Relaxed point defects in Li2GeSe3 (Cmc21)

Each is one defect in a periodic cell, named by the atoms that it adds and removes. Nearby atoms may have rearranged, and its site needn't be the most stable one. Unless it was free, the lattice is the bulk crystal's, which may come from another functional.

Li in place of one Se atom (Ge8Li17Se23, charge +1), relaxed in r2SCAN:
48
Lattice="0 -7.1387 6.5194 0 -7.1387 -6.5194 12.3403 0 0" pbc="T T T"
Se 5.846 -4.624 -4.085
Se 12.266 -8.225 -4.043
Se 8.028 -8.45 -3.833
Se 10.492 -4.882 -3.795
Se 4.204 -8.387 -3.698
Li 8.257 -5.872 -3.509
Ge 0.336 -5.773 -3.429
Li 10.252 -9.663 -3.28
Ge 6.115 -9.603 -3.271
Li 1.952 -9.54 -3.116
Li 5.716 -6.697 -2.42
Li 1.85 -11.929 -1.183
Se 7.856 -5.878 -0.882
Se 12.075 -13.293 -0.802
Se 6.14 -9.655 -0.801
Se 0.116 -6.152 -0.817
Se 4.067 -5.664 -0.776
Se 6.091 -2.398 -0.777
Se 10.389 -9.43 -0.721
Se 1.894 -2.307 -0.557
Se 4.123 -12.957 -0.532
Se 8.109 -12.97 -0.544
Se 1.95 -9.548 -0.456
Se 10.305 -2.377 -0.546
Li 10.274 -4.916 -0.161
Li 4.034 -8.123 -0.106
Ge 6.15 -11.922 -0.005
Ge 12.302 -8.364 -0.005
Ge 6.035 -4.715 -0.044
Li 8.245 -8.273 0.067
Ge 12.239 -1.298 0.099
Li 8.212 -1.159 0.162
Li 10.227 -11.728 0.286
Li 1.93 -4.72 0.276
Li 3.994 -1.122 0.296
Li 3.401 -10.904 1.336
Se 6.121 -4.732 2.426
Se 4.191 -8.487 2.471
Se 12.197 -8.328 2.479
Se 10.235 -4.98 2.459
Se 8.085 -8.489 2.61
Se 1.803 -4.987 2.801
Ge 6.141 -9.497 3.28
Ge 12.093 -6.059 3.26
Li 4.074 -6.073 3.384
Li 8.182 -6.072 3.44
Li 10.193 -9.675 3.468
Li 2.041 -8.793 3.644

Li in place of one Se atom (Ge8Li17Se23, charge +3), loosely relaxed in r2SCAN:
48
Lattice="0 -7.1387 6.5194 0 -7.1387 -6.5194 12.3403 0 0" pbc="T T T"
Se 6.169 -4.743 -4.155
Se 4.172 -8.722 -4.085
Se 8.174 -8.726 -4.07
Se 12.336 -8.281 -4.097
Ge 0.001 -5.941 -3.859
Se 2.001 -4.972 -3.874
Se 10.336 -4.976 -3.851
Ge 6.168 -9.678 -3.354
Li 4.176 -6.267 -3.288
Li 8.15 -6.27 -3.283
Li 2.002 -9.802 -3.132
Li 10.336 -9.817 -3.122
Se 6.162 -9.596 -0.91
Se 6.181 -2.49 -0.881
Se 0.01 -13.256 -0.801
Se 4.207 -12.888 -0.763
Se 8.143 -12.879 -0.769
Se 4.117 -5.701 -0.756
Se 8.223 -5.706 -0.757
Se 10.375 -9.269 -0.618
Se 1.968 -9.231 -0.634
Se 1.864 -2.521 -0.576
Se 10.467 -2.507 -0.585
Ge 6.171 -4.83 -0.245
Li 4.077 -1.046 -0.155
Ge 6.173 -11.881 -0.087
Li 8.277 -1.032 -0.132
Ge 12.339 -1.281 -0.025
Li 2.161 -11.771 0.084
Li 10.2 -11.802 0.103
Li 4.211 -8.112 0.128
Li 8.125 -8.127 0.104
Ge 0.002 -8.832 0.356
Li 0.001 -4.304 0.543
Li 3.596 -3.732 0.938
Li 8.739 -3.726 0.933
Se 6.171 -4.793 2.297
Se 1.868 -5.102 2.43
Se 10.488 -5.103 2.413
Se 4.202 -8.559 2.581
Se 8.132 -8.551 2.562
Se 0.002 -8.517 2.709
Ge 6.173 -9.589 3.185
Ge 0.005 -6.128 3.274
Li 4.137 -6.138 3.282
Li 8.212 -6.134 3.274
Li 2.177 -9.693 3.468
Li 10.159 -9.68 3.456

Li in place of one Se atom (Ge8Li17Se23, charge -1), loosely relaxed in r2SCAN:
48
Lattice="0 -7.1387 6.5194 0 -7.1387 -6.5194 12.3403 0 0" pbc="T T T"
Se 6.165 -4.767 -4.159
Se 4.175 -8.742 -4.121
Se 8.181 -8.746 -4.123
Se 0.001 -8.361 -4.098
Se 1.91 -5.021 -4.013
Se 10.427 -5.032 -4.025
Ge 6.176 -9.684 -3.405
Li 3.982 -6.139 -3.314
Li 8.349 -6.135 -3.326
Li 1.904 -9.697 -3.025
Li 10.439 -9.699 -3.016
Ge 12.338 -6.045 -2.932
Se 6.184 -9.631 -0.94
Se 6.174 -2.511 -0.907
Se 0.002 -13.309 -0.73
Se 4.159 -12.88 -0.736
Se 8.163 -12.914 -0.729
Se 4.149 -5.775 -0.719
Se 8.209 -5.761 -0.723
Se 10.499 -2.575 -0.681
Se 1.903 -2.509 -0.69
Se 10.474 -9.153 -0.63
Se 1.867 -9.116 -0.648
Ge 6.176 -4.856 -0.195
Li 4.026 -1.087 -0.165
Li 8.349 -1.129 -0.179
Ge 6.168 -11.933 -0.109
Li 4.082 -8.261 0.001
Li 8.277 -8.25 0.007
Ge 12.328 -7.695 0.001
Li 10.353 -11.591 0.082
Li 1.973 -11.548 0.1
Ge 0.015 -1.34 0.067
Li 12.286 -4.771 0.52
Li 3.284 -3.854 0.898
Li 9.066 -3.861 0.916
Se 6.166 -4.835 2.332
Se 4.205 -8.569 2.531
Se 8.146 -8.578 2.541
Se 0.001 -8.441 2.595
Se 1.84 -5.032 2.618
Se 10.472 -5.046 2.651
Ge 6.171 -9.598 3.147
Li 2.058 -9.814 3.306
Li 10.291 -9.831 3.303
Li 8.251 -6.161 3.294
Li 4.062 -6.148 3.284
Ge 12.339 -6.267 3.399

Li in place of one Se atom (Ge8Li17Se23, charge +2, atomic moments summing to 0.6 μB), relaxed in r2SCAN:
48
Lattice="0 -7.1387 6.5194 0 -7.1387 -6.5194 12.3403 0 0" pbc="T T T"
Se 5.848 -4.616 -4.096
Se 12.284 -8.308 -4.03
Se 8.045 -8.45 -3.826
Se 10.491 -4.806 -3.841
Se 4.225 -8.384 -3.725
Li 8.199 -5.879 -3.561
Ge 6.124 -9.609 -3.283
Li 10.196 -9.706 -3.246
Ge 12.331 -6.041 -3.198
Li 2.041 -9.564 -3.109
Li 5.698 -6.69 -2.442
Li 1.893 -11.923 -1.176
Se 7.847 -5.87 -0.918
Se 12.106 -13.282 -0.798
Se 6.14 -9.659 -0.813
Se 4.067 -5.644 -0.807
Se 6.093 -2.385 -0.791
Se 10.37 -9.428 -0.707
Se 0.028 -6.141 -0.737
Se 4.138 -12.951 -0.541
Se 8.116 -12.987 -0.542
Se 1.966 -9.51 -0.483
Se 10.279 -2.363 -0.506
Se 1.888 -2.298 -0.55
Li 4.07 -8.076 -0.104
Li 10.156 -4.891 -0.099
Ge 6.035 -4.696 -0.062
Ge 6.162 -11.921 -0.014
Ge 12.297 -8.429 0.031
Ge 12.232 -1.286 0.041
Li 8.215 -8.25 0.057
Li 10.221 -11.759 0.189
Li 8.173 -1.15 0.179
Li 1.973 -4.699 0.27
Li 4.016 -1.106 0.28
Li 3.549 -10.807 1.264
Se 6.146 -4.728 2.403
Se 4.231 -8.461 2.456
Se 12.23 -8.335 2.497
Se 10.239 -4.998 2.483
Se 8.119 -8.51 2.589
Se 1.821 -4.985 2.791
Ge 6.166 -9.492 3.273
Ge 12.12 -6.049 3.255
Li 4.11 -6.067 3.385
Li 8.177 -6.101 3.44
Li 10.2 -9.586 3.531
Li 2.1 -8.81 3.634

Li in place of one Ge atom (Ge7Li17Se24, charge -3), relaxed in r2SCAN:
48
Lattice="0 -7.1387 6.5194 0 -7.1387 -6.5194 12.3403 0 0" pbc="T T T"
Se 12.338 -8.35 -4.153
Se 6.16 -4.631 -4.105
Se 4.198 -8.426 -3.899
Se 8.135 -8.422 -3.897
Se 2.069 -4.881 -3.909
Se 10.245 -4.904 -3.933
Ge 6.168 -9.47 -3.317
Li 12.33 -5.946 -3.349
Li 1.941 -9.616 -3.215
Li 10.392 -9.617 -3.218
Li 4.078 -5.912 -3.247
Li 8.237 -5.911 -3.237
Se 12.337 -13.231 -0.789
Se 6.168 -9.593 -0.832
Se 0.007 -6.052 -0.762
Se 6.172 -2.457 -0.84
Se 4.215 -12.931 -0.692
Se 8.111 -12.934 -0.703
Se 1.918 -9.379 -0.673
Se 10.417 -9.373 -0.676
Se 4.205 -5.793 -0.684
Se 8.124 -5.797 -0.679
Se 1.966 -2.269 -0.732
Se 10.375 -2.28 -0.737
Ge 6.165 -4.779 -0.053
Ge 6.166 -11.895 -0.048
Li 4.056 -8.253 0.04
Li 8.278 -8.255 0.043
Ge -0.001 -8.217 0.002
Li 1.949 -4.699 0.074
Li 10.393 -4.71 0.066
Ge 12.337 -1.291 0.056
Li 4.049 -1.101 0.09
Li 8.299 -1.102 0.09
Li 10.27 -11.765 0.231
Li 2.052 -11.762 0.251
Se 6.162 -4.644 2.424
Se 12.336 -8.32 2.488
Se 4.232 -8.39 2.578
Se 8.11 -8.399 2.58
Se 1.948 -4.956 2.622
Se 10.383 -4.957 2.616
Ge 6.169 -9.476 3.194
Li 10.236 -9.752 3.256
Li 2.099 -9.729 3.264
Li 4.123 -5.995 3.335
Li 8.205 -5.996 3.322
Ge 12.335 -6.041 3.296

Li in place of one Ge atom (Ge7Li17Se24, charge -2, atomic moments summing to 0.6 μB), loosely relaxed in r2SCAN:
48
Lattice="0 -7.1387 6.5194 0 -7.1387 -6.5194 12.3403 0 0" pbc="T T T"
Se 12.337 -8.506 -4.158
Se 1.604 -4.776 -4.068
Se 10.722 -4.779 -4.076
Se 6.165 -4.645 -4.068
Se 4.178 -8.423 -3.907
Se 8.149 -8.426 -3.91
Ge 6.163 -9.438 -3.32
Li 3.812 -5.836 -3.311
Li 8.514 -5.842 -3.309
Li 1.981 -9.678 -3.222
Li 10.35 -9.677 -3.223
Li 12.336 -6.317 -3.087
Se 0.002 -13.296 -0.796
Se 6.168 -9.586 -0.837
Se 6.167 -2.417 -0.846
Se 1.924 -9.306 -0.704
Se 10.404 -9.305 -0.704
Se 4.197 -5.751 -0.724
Se 8.139 -5.745 -0.723
Se 1.974 -2.317 -0.728
Se 10.365 -2.32 -0.726
Se 4.202 -12.918 -0.628
Se 8.132 -12.92 -0.63
Se 12.336 -6.003 -0.639
Ge 6.166 -4.728 -0.093
Ge 6.168 -11.881 -0.015
Li 10.37 -11.728 0.046
Li 4.071 -8.208 0.017
Li 8.261 -8.203 0.02
Ge 12.334 -8.211 0.032
Ge -0.001 -1.346 0.046
Li 1.971 -11.722 0.056
Li 4.038 -1.114 0.084
Li 8.3 -1.113 0.079
Li 1.982 -4.701 0.186
Li 10.355 -4.7 0.193
Se 6.161 -4.609 2.396
Se 12.335 -8.334 2.5
Se 4.216 -8.428 2.556
Se 8.116 -8.429 2.56
Se 1.974 -5.003 2.686
Se 10.359 -5.004 2.69
Ge 6.165 -9.475 3.197
Li 2.056 -9.672 3.289
Li 10.275 -9.676 3.292
Ge 12.338 -6.071 3.306
Li 4.149 -6.037 3.381
Li 8.178 -6.034 3.378

Ge in place of one Se atom (Ge9Li16Se23, charge -2), relaxed in r2SCAN:
48
Lattice="0 -7.1387 6.5194 0 -7.1387 -6.5194 12.3403 0 0" pbc="T T T"
Se 1.947 -4.89 -4.255
Se 0.025 -8.253 -4.14
Se 6.161 -4.679 -4.036
Se 4.204 -8.484 -3.885
Se 8.09 -8.484 -3.948
Se 10.458 -4.945 -3.889
Ge 6.162 -9.598 -3.3
Li 10.309 -9.598 -3.206
Ge 0.146 -5.938 -3.206
Li 8.322 -6.057 -3.116
Li 3.872 -5.985 -3.12
Li 2.011 -9.531 -3.04
Se 6.182 -2.515 -0.885
Se 12.147 -13.183 -0.815
Se 6.158 -9.596 -0.807
Se 1.982 -2.056 -0.805
Se 4.32 -13.024 -0.674
Se 10.457 -9.332 -0.699
Se 2.983 -5.974 -0.737
Ge 0.535 -5.888 -0.748
Se 10.375 -2.262 -0.664
Se 8.181 -12.876 -0.638
Se 1.928 -9.62 -0.576
Se 8.361 -5.786 -0.638
Ge 6.127 -5.046 -0.25
Li 2.003 -12.049 -0.226
Li 3.909 -8.252 -0.074
Ge 0.115 -8.241 -0.104
Ge 6.196 -11.883 0.012
Li 8.315 -8.21 0.028
Ge 12.318 -1.176 -0.04
Li 8.181 -1.091 0.026
Li 10.542 -4.646 0.055
Li 4.216 -1.138 0.114
Li 10.276 -11.664 0.187
Li 2.183 -4.094 0.586
Se 0.02 -8.265 2.448
Se 6.133 -4.683 2.39
Se 4.271 -8.436 2.482
Se 8.162 -8.471 2.576
Se 10.387 -4.915 2.553
Se 1.952 -4.891 2.915
Li 2.105 -9.657 3.177
Ge 6.19 -9.49 3.239
Li 10.323 -9.655 3.338
Li 4.193 -6.063 3.338
Li 8.177 -6.003 3.319
Ge 12.291 -6.012 3.264

Ge in place of one Se atom (Ge9Li16Se23, charge -1, atomic moments summing to 0.5 μB), loosely relaxed in r2SCAN:
48
Lattice="0 -7.1387 6.5194 0 -7.1387 -6.5194 12.3403 0 0" pbc="T T T"
Se 1.957 -4.87 -4.29
Se 0.012 -8.237 -4.128
Se 6.18 -4.681 -4.057
Se 8.067 -8.505 -3.971
Se 4.16 -8.509 -3.894
Se 10.455 -4.937 -3.8
Ge 6.135 -9.596 -3.31
Ge 0.169 -5.922 -3.26
Li 10.284 -9.609 -3.219
Li 8.275 -6.097 -3.15
Li 3.939 -5.982 -3.217
Li 1.98 -9.555 -3.03
Ge 0.817 -6.038 -0.853
Se 6.149 -2.517 -0.881
Se 12.116 -13.183 -0.807
Se 6.154 -9.593 -0.824
Se 1.942 -2.091 -0.795
Se 4.318 -13.023 -0.667
Se 8.19 -12.861 -0.654
Se 10.457 -9.3 -0.689
Se 3.296 -5.816 -0.704
Se 8.214 -5.842 -0.668
Se 1.956 -9.532 -0.559
Se 10.351 -2.276 -0.64
Li 2.002 -12.015 -0.293
Ge 6.049 -4.984 -0.218
Ge 6.2 -11.878 -0.007
Ge 0.092 -8.26 0.003
Li 4 -8.218 -0.045
Li 10.369 -4.691 -0.036
Ge 12.292 -1.18 -0.034
Li 8.164 -1.077 0.012
Li 8.269 -8.242 0.061
Li 4.178 -1.128 0.107
Li 10.249 -11.653 0.245
Li 2.322 -4.034 0.676
Se 6.106 -4.694 2.38
Se 4.264 -8.446 2.486
Se 0.018 -8.291 2.495
Se 10.403 -4.93 2.477
Se 8.156 -8.469 2.594
Se 1.945 -4.92 2.943
Li 2.132 -9.663 3.206
Ge 6.185 -9.501 3.23
Li 8.177 -5.995 3.302
Ge 12.27 -6.02 3.277
Li 10.29 -9.635 3.373
Li 4.194 -6.089 3.361

Ge in place of one Li atom (Ge9Li15Se24, charge +3), relaxed in r2SCAN:
48
Lattice="0 -7.1387 6.5194 0 -7.1387 -6.5194 12.3403 0 0" pbc="T T T"
Se 0.071 -8.348 -4.07
Se 6.177 -4.628 -4.055
Se 1.956 -4.927 -3.998
Se 4.203 -8.465 -3.906
Se 8.128 -8.464 -3.87
Se 10.375 -4.944 -3.93
Ge 6.17 -9.523 -3.309
Ge 12.244 -6.093 -3.334
Li 2.146 -9.667 -3.208
Li 10.266 -9.624 -3.221
Li 4.268 -6.086 -3.179
Li 8.185 -6.064 -3.132
Se 0.2 -6.174 -0.905
Se 0.055 -13.12 -0.772
Se 7.813 -13.015 -0.759
Se 6.137 -9.521 -0.822
Se 6.183 -2.412 -0.803
Se 10.322 -9.42 -0.688
Se 4.228 -5.756 -0.715
Se 2.004 -2.247 -0.73
Se 10.401 -2.056 -0.698
Se 4.033 -12.854 -0.629
Se 1.962 -9.588 -0.605
Se 8.155 -5.724 -0.648
Ge 12.233 -8.417 0.009
Ge 6.182 -4.706 -0.044
Li 10.354 -4.59 0.015
Ge 0.08 -1.265 0.003
Ge 1.978 -11.882 0.13
Li 10.053 -11.869 0.062
Ge 6.125 -11.713 0.067
Li 4.211 -8.137 0.139
Li 8.196 -8.145 0.093
Li 2.151 -4.631 0.075
Li 4.118 -1.164 0.128
Li 8.174 -1.086 0.18
Se 0.008 -8.25 2.431
Se 6.155 -4.656 2.419
Se 8.168 -8.488 2.591
Se 4.245 -8.435 2.614
Se 2.018 -4.902 2.558
Se 10.397 -4.918 2.594
Ge 0.045 -5.901 3.081
Li 8.17 -6.054 3.228
Li 10.289 -9.625 3.338
Li 2.101 -9.508 3.292
Ge 6.205 -9.463 3.271
Li 4.145 -6.031 3.26

Ge in place of one Li atom (Ge9Li15Se24, charge +1), loosely relaxed in r2SCAN:
48
Lattice="0 -7.1387 6.5194 0 -7.1387 -6.5194 12.3403 0 0" pbc="T T T"
Se 12.299 -8.289 -4.097
Se 1.961 -4.925 -4.092
Se 6.182 -4.642 -4.073
Se 4.226 -8.46 -3.94
Se 8.139 -8.464 -3.917
Se 10.377 -4.909 -3.868
Ge 12.328 -5.992 -3.369
Ge 6.183 -9.504 -3.308
Li 10.26 -9.67 -3.215
Li 2.052 -9.528 -3.202
Li 8.189 -6.053 -3.187
Li 4.148 -6.032 -3.173
Se 0.121 -6.02 -0.88
Se 6.2 -9.551 -0.83
Se 6.206 -2.429 -0.818
Se 8.148 -12.892 -0.666
Se 10.506 -9.388 -0.704
Se 2.146 -9.184 -0.66
Se 8.062 -5.851 -0.693
Se 1.89 -2.232 -0.672
Se 4.308 -12.921 -0.649
Se 4.177 -5.695 -0.649
Se 10.278 -2.414 -0.611
Ge 1.96 -11.814 -0.283
Ge 6.254 -11.799 0.012
Ge 0.064 -8.284 -0.04
Li 10.293 -4.835 -0.034
Ge 6.177 -4.719 -0.031
Ge 12.21 -1.32 -0.041
Li 8.292 -8.254 0.07
Li 4.096 -1.144 0.065
Li 8.236 -1.065 0.094
Li 10.189 -11.703 0.201
Li 4.306 -8.075 0.171
Li 2.092 -4.589 0.29
Se 0.03 -8.281 2.403
Se 6.18 -4.653 2.431
Se 10.368 -4.94 2.487
Se 4.235 -8.464 2.642
Se 8.154 -8.458 2.584
Se 1.911 -4.916 2.851
Ge 12.243 -6.022 3.234
Li 2.089 -9.635 3.332
Ge 6.21 -9.491 3.251
Li 4.177 -6.043 3.32
Li 8.222 -6.021 3.327
Li 10.286 -9.604 3.385
Se 11.845 -6.246 5.619
